Relaxed structures from a DFT study of Pd on Cu's site at the 1/2⟨110⟩ edge dislocation in Cu (Fm-3m)

They can include metastable forms and reference structures, such as a clean host or a free molecule. Learned potentials proposed many of the starting structures, and made any amorphous part.

The defect in the dipole's cell (Cu743Pd), relaxed in PBEsol with the first 504 atoms held:
744
Lattice="39.2928 0 0 0.0652 24.6673 2.1821 0 0 8.7284" pbc="T T T"
Cu 5.089 1.185 0.643
Cu 7.713 1.241 0.63
Cu 12.999 1.242 0.629
Cu 15.63 1.194 0.639
Cu 10.354 1.254 0.627
Cu 18.799 7.198 0.646
Cu 26.096 0.787 0.714
Cu 28.706 0.751 0.716
Cu 23.487 0.863 0.704
Cu 20.872 0.974 0.684
Cu 2.47 1.083 0.664
Cu 18.251 1.096 0.66
Cu 4.413 7.314 0.707
Cu 16.393 7.328 0.745
Cu 6.801 7.376 0.841
Cu 14.007 7.36 0.882
Cu 9.194 7.347 0.952
Cu 11.606 7.337 0.968
Cu 11.69 3.262 1.247
Cu 1.09 3.043 1.344
Cu 19.637 3.057 1.338
Cu 3.714 3.163 1.313
Cu 6.355 3.248 1.277
Cu 14.358 3.248 1.267
Cu 17.007 3.177 1.303
Cu 9.016 3.266 1.251
Cu 25.071 9.005 1.345
Cu 27.552 8.967 1.328
Cu 27.433 2.8 1.384
Cu 30.016 2.782 1.385
Cu 32.599 2.797 1.386
Cu 35.184 2.846 1.381
Cu 22.25 2.94 1.364
Cu 24.846 2.852 1.379
Cu 37.776 2.931 1.367
Cu 22.6 9.085 1.366
Cu 20.147 9.207 1.397
Cu 3.089 9.328 1.43
Cu 17.708 9.346 1.448
Cu 22.742 15.31 1.433
Cu 5.526 9.432 1.498
Cu 15.269 9.433 1.52
Cu 20.303 15.45 1.482
Cu 15.375 15.643 1.532
Cu 17.848 15.568 1.511
Cu 7.921 15.679 1.546
Cu 12.893 15.679 1.548
Cu 10.399 9.442 1.607
Cu 12.832 9.444 1.587
Cu 7.966 9.455 1.571
Cu 10.407 15.689 1.554
Cu 10.356 5.27 1.825
Cu 13.034 5.269 1.841
Cu 4.961 5.233 1.935
Cu 15.742 5.24 1.909
Cu 7.671 5.276 1.856
Cu 21.044 5.02 2.031
Cu 38.989 5.01 2.039
Cu 2.3 5.124 2.001
Cu 18.425 5.138 1.986
Cu 28.745 4.833 2.072
Cu 31.298 4.831 2.073
Cu 23.625 4.925 2.056
Cu 26.189 4.862 2.068
Cu 33.853 4.858 2.071
Cu 36.414 4.918 2.061
Cu 23.883 11.112 2.106
Cu 26.346 11.054 2.075
Cu 21.429 11.22 2.137
Cu 24.061 17.325 2.143
Cu 18.982 11.357 2.171
Cu 4.266 11.46 2.203
Cu 6.72 11.522 2.248
Cu 16.533 11.468 2.212
Cu 21.652 17.459 2.234
Cu 24.803 23.457 2.235
Cu 22.181 23.559 2.213
Cu 19.561 23.681 2.189
Cu 3.9 23.779 2.171
Cu 16.947 23.789 2.17
Cu 6.506 23.856 2.16
Cu 9.114 23.892 2.158
Cu 11.727 23.894 2.159
Cu 14.338 23.862 2.16
Cu 9.175 11.532 2.286
Cu 11.625 11.528 2.291
Cu 14.078 11.518 2.26
Cu 19.193 17.585 2.266
Cu 6.636 17.729 2.274
Cu 14.188 17.732 2.275
Cu 16.699 17.677 2.273
Cu 9.154 17.755 2.276
Cu 11.671 17.755 2.277
Cu 3.779 1.138 2.835
Cu 6.399 1.22 2.817
Cu 14.316 1.224 2.814
Cu 16.941 1.15 2.831
Cu 9.031 1.251 2.81
Cu 11.678 1.251 2.809
Cu 24.998 6.94 2.784
Cu 27.512 6.899 2.781
Cu 30.03 6.886 2.78
Cu 32.547 6.896 2.782
Cu 35.064 6.934 2.784
Cu 22.495 7.017 2.787
Cu 37.572 7.008 2.784
Cu 0.765 7.115 2.794
Cu 20.02 7.13 2.805
Cu 3.209 7.248 2.841
Cu 25.143 13.148 2.826
Cu 24.791 0.82 2.893
Cu 27.4 0.765 2.898
Cu 22.18 0.915 2.877
Cu 1.16 1.023 2.858
Cu 19.562 1.036 2.854
Cu 17.591 7.269 2.869
Cu 22.69 13.235 2.871
Cu 20.244 13.369 2.907
Cu 17.794 13.494 2.938
Cu 5.608 7.36 2.953
Cu 15.2 7.36 2.996
Cu 5.47 13.57 2.965
Cu 7.936 13.607 2.993
Cu 10.403 13.612 3.007
Cu 12.869 13.604 2.997
Cu 15.334 13.572 2.97
Cu 20.692 19.578 3.042
Cu 18.099 19.684 3.009
Cu 7.864 19.8 2.985
Cu 10.417 19.815 2.985
Cu 12.971 19.803 2.987
Cu 15.529 19.76 2.993
Cu 12.81 7.347 3.118
Cu 7.995 7.365 3.088
Cu 23.334 19.458 3.099
Cu 10.399 7.336 3.155
Cu 7.683 3.263 3.444
Cu 10.353 3.264 3.428
Cu 13.026 3.259 3.437
Cu 20.946 2.996 3.534
Cu 39.077 2.984 3.539
Cu 2.4 3.104 3.512
Cu 18.324 3.12 3.504
Cu 5.032 3.214 3.477
Cu 15.685 3.222 3.467
Cu 23.833 9.04 3.537
Cu 26.311 8.982 3.518
Cu 28.795 8.958 3.506
Cu 26.14 2.821 3.565
Cu 28.725 2.787 3.567
Cu 31.308 2.786 3.568
Cu 33.891 2.817 3.567
Cu 23.549 2.892 3.555
Cu 36.479 2.884 3.558
Cu 21.371 9.142 3.562
Cu 1.87 9.259 3.587
Cu 18.926 9.278 3.602
Cu 4.307 9.389 3.643
Cu 23.96 15.253 3.582
Cu 21.523 15.38 3.643
Cu 14.05 9.445 3.74
Cu 16.489 9.4 3.664
Cu 6.747 9.452 3.719
Cu 19.077 15.513 3.68
Cu 16.613 15.611 3.704
Cu 6.678 15.664 3.721
Cu 9.164 15.687 3.733
Cu 11.65 15.686 3.735
Cu 14.135 15.665 3.723
Cu 22.108 21.536 3.732
Cu 19.487 21.659 3.703
Cu 6.545 21.821 3.673
Cu 14.296 21.827 3.674
Cu 16.885 21.76 3.683
Cu 9.128 21.856 3.671
Cu 11.711 21.858 3.672
Cu 9.183 9.448 3.778
Cu 11.615 9.441 3.786
Cu 24.745 21.429 3.769
Cu 9.018 5.274 4.016
Cu 11.693 5.269 4.009
Cu 17.093 5.196 4.133
Cu 6.315 5.265 4.074
Cu 14.385 5.262 4.051
Cu 24.909 4.889 4.246
Cu 35.132 4.884 4.25
Cu 22.338 4.968 4.228
Cu 37.699 4.961 4.234
Cu 0.993 5.065 4.204
Cu 19.741 5.077 4.194
Cu 3.622 5.183 4.154
Cu 27.468 4.844 4.253
Cu 30.021 4.828 4.255
Cu 32.575 4.841 4.255
Cu 25.114 11.077 4.273
Cu 22.654 11.16 4.304
Cu 20.205 11.288 4.336
Cu 5.203 23.822 4.347
Cu 15.642 23.831 4.346
Cu 7.809 23.879 4.34
Cu 10.42 23.897 4.341
Cu 13.033 23.882 4.341
Cu 17.758 11.419 4.373
Cu 5.492 11.499 4.407
Cu 15.305 11.501 4.418
Cu 22.862 17.388 4.38
Cu 20.428 17.526 4.438
Cu 26.115 23.425 4.424
Cu 23.492 23.503 4.407
Cu 20.87 23.62 4.383
Cu 18.253 23.739 4.361
Cu 7.948 11.531 4.452
Cu 10.4 11.53 4.475
Cu 12.851 11.526 4.461
Cu 17.949 17.636 4.453
Cu 7.895 17.745 4.457
Cu 12.93 17.747 4.459
Cu 15.445 17.709 4.456
Cu 10.413 17.758 4.459
Cu 20.872 0.974 5.048
Cu 2.47 1.083 5.029
Cu 18.251 1.096 5.024
Cu 5.089 1.185 5.007
Cu 7.713 1.241 4.994
Cu 12.999 1.242 4.993
Cu 15.63 1.194 5.003
Cu 10.354 1.254 4.991
Cu 26.254 6.915 4.964
Cu 28.771 6.889 4.962
Cu 31.288 6.888 4.963
Cu 33.806 6.911 4.966
Cu 23.744 6.974 4.967
Cu 36.32 6.966 4.966
Cu 21.253 7.069 4.975
Cu 38.819 7.058 4.969
Cu 1.993 7.179 4.992
Cu 18.799 7.198 5.011
Cu 23.916 13.183 5.031
Cu 26.096 0.787 5.079
Cu 28.706 0.751 5.08
Cu 23.487 0.863 5.068
Cu 4.413 7.314 5.071
Cu 16.393 7.328 5.109
Cu 21.467 13.3 5.072
Cu 19.02 13.436 5.105
Cu 16.565 13.54 5.136
Cu 6.801 7.376 5.206
Cu 14.007 7.36 5.246
Cu 6.703 13.594 5.162
Cu 9.17 13.612 5.185
Cu 11.636 13.61 5.187
Cu 14.101 13.593 5.167
Cu 22.005 19.517 5.248
Cu 19.391 19.634 5.205
Cu 16.812 19.727 5.182
Cu 6.586 19.781 5.169
Cu 9.141 19.811 5.166
Cu 11.694 19.812 5.167
Cu 14.249 19.785 5.171
Cu 9.194 7.347 5.316
Cu 11.606 7.337 5.332
Cu 24.681 19.411 5.322
Cu 6.355 3.248 5.641
Cu 14.358 3.248 5.632
Cu 9.016 3.266 5.615
Cu 11.69 3.262 5.612
Cu 27.433 2.8 5.749
Cu 35.184 2.846 5.746
Cu 22.25 2.94 5.728
Cu 24.846 2.852 5.743
Cu 37.776 2.931 5.731
Cu 1.09 3.043 5.708
Cu 19.637 3.057 5.702
Cu 3.714 3.163 5.677
Cu 17.007 3.177 5.668
Cu 25.071 9.005 5.709
Cu 27.552 8.967 5.693
Cu 22.6 9.085 5.73
Cu 30.016 2.782 5.75
Cu 32.599 2.797 5.75
Cu 20.147 9.207 5.761
Cu 3.089 9.328 5.794
Cu 17.708 9.346 5.812
Cu 22.742 15.31 5.798
Cu 20.303 15.45 5.846
Cu 5.526 9.432 5.862
Cu 15.269 9.433 5.884
Cu 7.966 9.455 5.936
Cu 15.375 15.643 5.896
Cu 17.848 15.568 5.875
Cu 7.921 15.679 5.91
Cu 10.407 15.689 5.918
Cu 12.893 15.679 5.912
Cu 23.424 21.477 5.933
Cu 20.795 21.598 5.898
Cu 18.184 21.713 5.874
Cu 5.251 21.791 5.859
Cu 7.837 21.843 5.854
Cu 13.003 21.847 5.855
Cu 15.589 21.798 5.86
Cu 10.42 21.861 5.854
Cu 10.399 9.442 5.971
Cu 12.832 9.444 5.951
Cu 7.671 5.276 6.22
Cu 10.356 5.27 6.189
Cu 13.034 5.268 6.205
Cu 18.425 5.138 6.35
Cu 4.961 5.233 6.299
Cu 15.742 5.24 6.273
Cu 28.745 4.833 6.436
Cu 31.298 4.831 6.437
Cu 23.625 4.925 6.421
Cu 26.189 4.862 6.432
Cu 33.853 4.858 6.435
Cu 36.414 4.918 6.425
Cu 21.044 5.02 6.395
Cu 38.989 5.01 6.403
Cu 2.3 5.124 6.365
Cu 26.346 11.054 6.439
Cu 23.883 11.112 6.471
Cu 21.429 11.22 6.501
Cu 18.982 11.357 6.535
Cu 24.061 17.325 6.507
Cu 3.9 23.779 6.536
Cu 16.947 23.789 6.534
Cu 6.506 23.856 6.524
Cu 9.114 23.892 6.523
Cu 11.727 23.894 6.523
Cu 14.338 23.862 6.525
Cu 4.266 11.46 6.567
Cu 6.72 11.522 6.612
Cu 9.175 11.532 6.65
Cu 14.078 11.518 6.624
Cu 16.533 11.468 6.577
Cu 21.652 17.459 6.599
Cu 19.193 17.585 6.631
Cu 6.636 17.729 6.638
Cu 14.188 17.732 6.639
Cu 16.699 17.677 6.637
Cu 9.154 17.755 6.641
Cu 11.671 17.755 6.642
Cu 24.803 23.457 6.599
Cu 22.181 23.559 6.577
Cu 19.561 23.681 6.553
Cu 11.625 11.528 6.655
Cu 24.998 6.94 7.148
Cu 27.512 6.899 7.145
Cu 30.03 6.886 7.144
Cu 32.547 6.896 7.146
Cu 35.064 6.934 7.148
Cu 37.572 7.008 7.148
Cu 22.18 0.915 7.241
Cu 1.16 1.023 7.222
Cu 19.562 1.036 7.218
Cu 3.779 1.138 7.199
Cu 6.399 1.22 7.181
Cu 14.316 1.224 7.178
Cu 16.941 1.15 7.195
Cu 9.031 1.251 7.173
Cu 11.678 1.251 7.173
Cu 22.495 7.017 7.151
Cu 0.765 7.115 7.157
Cu 20.02 7.13 7.168
Cu 3.209 7.248 7.204
Cu 17.591 7.269 7.233
Cu 25.143 13.148 7.19
Cu 22.69 13.235 7.235
Cu 24.791 0.82 7.256
Cu 27.4 0.765 7.262
Cu 5.608 7.36 7.316
Cu 20.244 13.369 7.271
Cu 17.794 13.494 7.303
Cu 5.47 13.57 7.33
Cu 15.334 13.572 7.334
Cu 7.864 19.8 7.349
Cu 10.417 19.815 7.349
Cu 15.2 7.36 7.36
Cu 7.936 13.607 7.357
Cu 10.403 13.612 7.371
Cu 12.869 13.604 7.362
Cu 20.692 19.578 7.406
Cu 18.099 19.684 7.374
Cu 12.971 19.803 7.351
Cu 15.529 19.76 7.357
Cu 10.399 7.336 7.519
Cu 12.809 7.347 7.482
Cu 7.995 7.365 7.452
Cu 23.334 19.458 7.463
Cu 5.032 3.214 7.841
Cu 15.685 3.222 7.83
Cu 7.683 3.263 7.808
Cu 10.353 3.264 7.792
Cu 13.026 3.259 7.801
Cu 26.14 2.821 7.929
Cu 28.725 2.787 7.931
Cu 31.308 2.786 7.932
Cu 33.891 2.817 7.931
Cu 23.549 2.892 7.919
Cu 36.479 2.884 7.921
Cu 20.946 2.996 7.898
Cu 39.077 2.984 7.902
Cu 2.4 3.104 7.875
Cu 18.324 3.12 7.868
Cu 23.833 9.04 7.901
Cu 26.311 8.982 7.882
Cu 28.795 8.958 7.869
Cu 21.371 9.142 7.926
Cu 23.96 15.253 7.947
Cu 1.87 9.259 7.951
Cu 18.926 9.278 7.965
Cu 4.307 9.389 8.007
Cu 16.489 9.4 8.028
Cu 21.523 15.379 8.007
Cu 19.077 15.513 8.045
Cu 6.545 21.821 8.037
Cu 14.296 21.827 8.038
Cu 16.885 21.76 8.048
Cu 9.128 21.856 8.036
Cu 11.711 21.858 8.036
Cu 9.183 9.448 8.142
Cu 14.05 9.445 8.104
Cu 6.747 9.452 8.083
Cu 16.613 15.611 8.069
Cu 6.678 15.664 8.086
Cu 9.164 15.687 8.098
Cu 11.65 15.686 8.099
Cu 14.135 15.665 8.088
Cu 24.745 21.429 8.134
Cu 22.108 21.536 8.097
Cu 19.487 21.659 8.067
Cu 11.615 9.441 8.15
Cu 6.315 5.265 8.438
Cu 9.018 5.274 8.38
Cu 11.693 5.269 8.373
Cu 14.385 5.262 8.414
Cu 3.622 5.183 8.518
Cu 17.093 5.196 8.497
Cu 27.468 4.844 8.616
Cu 30.021 4.828 8.618
Cu 32.575 4.841 8.619
Cu 24.909 4.889 8.609
Cu 35.132 4.884 8.613
Cu 22.338 4.968 8.592
Cu 37.699 4.961 8.597
Cu 0.993 5.065 8.568
Cu 19.741 5.077 8.558
Cu 25.114 11.077 8.637
Cu 22.654 11.16 8.668
Cu 20.205 11.288 8.699
Cu 17.758 11.419 8.737
Cu 22.862 17.388 8.744
Cu 20.87 23.62 8.748
Cu 18.253 23.739 8.725
Cu 5.203 23.822 8.711
Cu 15.642 23.831 8.711
Cu 7.809 23.879 8.705
Cu 10.42 23.897 8.706
Cu 13.033 23.882 8.706
Cu 5.492 11.499 8.771
Cu 7.948 11.531 8.816
Cu 10.4 11.53 8.839
Cu 12.851 11.526 8.825
Cu 15.305 11.501 8.782
Cu 20.428 17.526 8.803
Cu 17.949 17.636 8.818
Cu 7.895 17.745 8.822
Cu 12.93 17.747 8.823
Cu 15.445 17.709 8.821
Cu 10.413 17.758 8.824
Cu 26.115 23.425 8.789
Cu 23.492 23.503 8.771
Cu 26.254 6.915 9.328
Cu 28.771 6.889 9.326
Cu 31.288 6.888 9.327
Cu 33.806 6.911 9.329
Cu 23.744 6.974 9.331
Cu 36.32 6.966 9.33
Cu 21.253 7.069 9.338
Cu 38.819 7.058 9.332
Cu 1.993 7.179 9.356
Cu 23.916 13.183 9.396
Cu 21.467 13.3 9.436
Cu 19.02 13.436 9.47
Cu 16.565 13.54 9.501
Cu 6.703 13.594 9.527
Cu 9.17 13.612 9.549
Cu 14.101 13.593 9.532
Cu 16.812 19.727 9.546
Cu 6.586 19.781 9.534
Cu 9.141 19.811 9.531
Cu 11.694 19.812 9.532
Cu 14.249 19.785 9.536
Cu 11.636 13.61 9.552
Cu 22.005 19.517 9.613
Cu 19.391 19.634 9.57
Cu 24.681 19.411 9.687
Cu 18.184 21.713 10.239
Cu 5.251 21.791 10.224
Cu 7.837 21.843 10.218
Cu 13.003 21.847 10.22
Cu 15.589 21.798 10.224
Cu 10.42 21.861 10.219
Cu 23.424 21.477 10.297
Cu 20.795 21.598 10.263
Cu 31.317 0.751 0.717
Cu 33.926 0.786 0.713
Cu 36.534 0.858 0.705
Cu 39.148 0.967 0.688
Cu 30.037 8.954 1.322
Cu 32.524 8.96 1.329
Cu 35.009 8.995 1.344
Cu 37.484 9.074 1.36
Cu 0.648 9.191 1.386
Cu 25.178 15.215 1.362
Cu 34.921 15.183 1.393
Cu 37.358 15.308 1.441
Cu 0.51 15.439 1.484
Cu 2.966 15.559 1.512
Cu 5.438 15.64 1.531
Cu 28.835 17.306 1.913
Cu 31.241 17.293 1.93
Cu 26.442 17.283 2.003
Cu 28.811 11.034 2.054
Cu 31.277 11.029 2.055
Cu 33.744 11.041 2.078
Cu 36.209 11.098 2.106
Cu 38.664 11.208 2.132
Cu 33.622 17.247 2.085
Cu 1.818 11.341 2.164
Cu 36.049 17.34 2.178
Cu 38.47 17.454 2.238
Cu 27.432 23.404 2.246
Cu 30.076 23.387 2.248
Cu 32.712 23.406 2.244
Cu 35.343 23.46 2.232
Cu 37.973 23.562 2.218
Cu 1.291 23.672 2.192
Cu 1.636 17.576 2.269
Cu 4.128 17.67 2.273
Cu 27.596 13.118 2.782
Cu 30.047 13.112 2.766
Cu 32.499 13.107 2.788
Cu 34.955 13.131 2.835
Cu 30.012 0.747 2.898
Cu 32.623 0.764 2.897
Cu 35.231 0.816 2.892
Cu 37.839 0.906 2.878
Cu 37.407 13.229 2.872
Cu 0.562 13.356 2.906
Cu 3.011 13.483 2.936
Cu 0.154 19.57 3.042
Cu 2.741 19.675 3.01
Cu 5.307 19.754 2.992
Cu 36.824 19.468 3.103
Cu 26.039 19.385 3.182
Cu 28.737 19.376 3.227
Cu 31.415 19.367 3.216
Cu 34.117 19.379 3.167
Cu 31.281 8.955 3.506
Cu 33.767 8.973 3.519
Cu 36.248 9.029 3.534
Cu 26.398 15.2 3.505
Cu 28.832 15.201 3.456
Cu 31.264 15.194 3.462
Cu 33.698 15.178 3.532
Cu 38.714 9.129 3.553
Cu 36.142 15.247 3.596
Cu 38.583 15.369 3.644
Cu 1.737 15.502 3.682
Cu 4.201 15.605 3.703
Cu 38.044 21.536 3.739
Cu 1.361 21.65 3.706
Cu 3.958 21.752 3.684
Cu 27.403 21.386 3.799
Cu 30.077 21.379 3.809
Cu 32.744 21.383 3.791
Cu 35.4 21.428 3.76
Cu 27.637 17.295 4.127
Cu 30.041 17.308 4.087
Cu 27.578 11.04 4.244
Cu 30.043 11.03 4.233
Cu 32.511 11.034 4.247
Cu 32.442 17.277 4.17
Cu 34.977 11.065 4.275
Cu 37.438 11.151 4.3
Cu 0.596 11.271 4.329
Cu 25.252 17.288 4.255
Cu 34.843 17.277 4.283
Cu 3.042 11.405 4.364
Cu 37.256 17.383 4.375
Cu 0.4 17.516 4.439
Cu 28.753 23.394 4.429
Cu 31.398 23.393 4.43
Cu 34.031 23.426 4.418
Cu 36.654 23.497 4.404
Cu 39.277 23.612 4.387
Cu 2.597 23.728 4.364
Cu 2.878 17.627 4.453
Cu 5.381 17.704 4.455
Cu 26.369 13.127 4.984
Cu 28.821 13.114 4.951
Cu 31.272 13.11 4.954
Cu 33.726 13.115 4.995
Cu 36.182 13.174 5.037
Cu 31.317 0.752 5.081
Cu 33.928 0.786 5.078
Cu 36.535 0.858 5.068
Cu 39.146 0.963 5.05
Cu 38.634 13.285 5.071
Cu 1.787 13.421 5.103
Cu 4.24 13.532 5.133
Cu 1.449 19.624 5.206
Cu 4.025 19.718 5.181
Cu 35.464 19.411 5.307
Cu 38.134 19.508 5.252
Cu 27.391 19.377 5.393
Cu 30.073 19.375 5.412
Cu 32.749 19.381 5.374
Cu 30.045 15.2 5.632
Cu 30.037 8.953 5.686
Cu 32.524 8.96 5.693
Cu 35.009 8.995 5.707
Cu 37.484 9.074 5.723
Cu 0.649 9.19 5.75
Cu 25.178 15.216 5.726
Cu 27.614 15.198 5.656
Cu 32.478 15.187 5.674
Cu 34.92 15.207 5.745
Cu 37.368 15.295 5.8
Cu 0.514 15.436 5.847
Cu 2.969 15.557 5.876
Cu 5.439 15.64 5.895
Cu 36.718 21.47 5.93
Cu 0.054 21.589 5.903
Cu 2.66 21.703 5.876
Cu 26.07 21.399 5.968
Cu 28.737 21.383 5.99
Cu 31.409 21.382 5.989
Cu 34.074 21.412 5.953
Cu 28.834 17.307 6.273
Cu 31.238 17.296 6.292
Cu 28.81 11.032 6.417
Cu 31.276 11.027 6.418
Cu 33.744 11.039 6.441
Cu 26.441 17.283 6.367
Cu 33.637 17.286 6.38
Cu 36.21 11.097 6.468
Cu 38.665 11.205 6.496
Cu 1.819 11.339 6.528
Cu 36.07 17.312 6.476
Cu 38.475 17.446 6.596
Cu 1.638 17.574 6.63
Cu 4.128 17.67 6.636
Cu 27.431 23.405 6.61
Cu 30.074 23.391 6.613
Cu 32.716 23.408 6.609
Cu 35.346 23.459 6.595
Cu 37.964 23.55 6.576
Cu 1.29 23.67 6.556
Cu 27.595 13.117 7.146
Cu 30.043 13.107 7.129
Cu 37.841 0.909 7.243
Cu 32.495 13.099 7.151
Cu 34.955 13.127 7.195
Cu 37.41 13.219 7.236
Cu 30.01 0.748 7.263
Cu 32.622 0.764 7.262
Cu 35.231 0.818 7.256
Cu 0.564 13.352 7.27
Cu 3.012 13.482 7.301
Cu 0.148 19.565 7.408
Cu 2.739 19.674 7.374
Cu 5.307 19.754 7.356
Cu 26.038 19.385 7.546
Cu 34.101 19.446 7.5
Cu 36.797 19.444 7.462
Cu 28.732 19.376 7.591
Cu 31.413 19.372 7.587
Cu 28.825 15.198 7.818
Cu 31.252 15.181 7.825
Cu 31.28 8.953 7.87
Cu 33.767 8.972 7.882
Cu 36.248 9.028 7.898
Cu 38.715 9.127 7.917
Cu 26.396 15.2 7.87
Cu 33.687 15.159 7.878
Cu 36.151 15.222 7.952
Cu 38.59 15.362 8.009
Cu 1.741 15.5 8.045
Cu 3.957 21.751 8.048
Cu 4.202 15.604 8.068
Cu 35.407 21.446 8.129
Cu 38.032 21.527 8.095
Cu 1.358 21.648 8.069
Cu 27.401 21.386 8.164
Cu 30.073 21.38 8.174
Cu 32.735 21.395 8.163
Cu 27.628 17.296 8.492
Cu 30.02 17.304 8.451
Cu 32.389 17.259 8.513
Cu 27.578 11.041 8.608
Cu 30.043 11.029 8.597
Cu 32.51 11.028 8.611
Cu 34.978 11.062 8.638
Cu 25.248 17.288 8.621
Pd 34.842 17.321 8.647
Cu 37.439 11.146 8.665
Cu 0.595 11.273 8.694
Cu 3.041 11.405 8.729
Cu 39.274 23.61 8.748
Cu 2.596 23.727 8.727
Cu 37.31 17.376 8.751
Cu 0.419 17.515 8.803
Cu 2.885 17.627 8.818
Cu 5.383 17.704 8.819
Cu 28.751 23.394 8.794
Cu 31.393 23.397 8.795
Cu 34.031 23.428 8.786
Cu 36.659 23.506 8.77
Cu 26.37 13.128 9.349
Cu 28.822 13.114 9.316
Cu 31.272 13.106 9.319
Cu 33.726 13.107 9.356
Cu 36.184 13.166 9.401
Cu 38.63 13.29 9.437
Cu 1.785 13.423 9.468
Cu 4.239 13.533 9.497
Cu 4.026 19.719 9.545
Cu 38.138 19.517 9.612
Cu 1.452 19.626 9.571
Cu 32.779 19.35 9.739
Cu 35.498 19.485 9.704
Cu 27.392 19.377 9.759
Cu 30.075 19.371 9.774
Cu 27.616 15.199 10.021
Cu 30.046 15.199 9.998
Cu 32.48 15.179 10.033
Cu 2.66 21.704 10.24
Cu 26.071 21.399 10.333
Cu 31.416 21.37 10.348
Cu 34.064 21.408 10.33
Cu 36.739 21.501 10.305
Cu 0.057 21.594 10.265
Cu 28.739 21.381 10.354
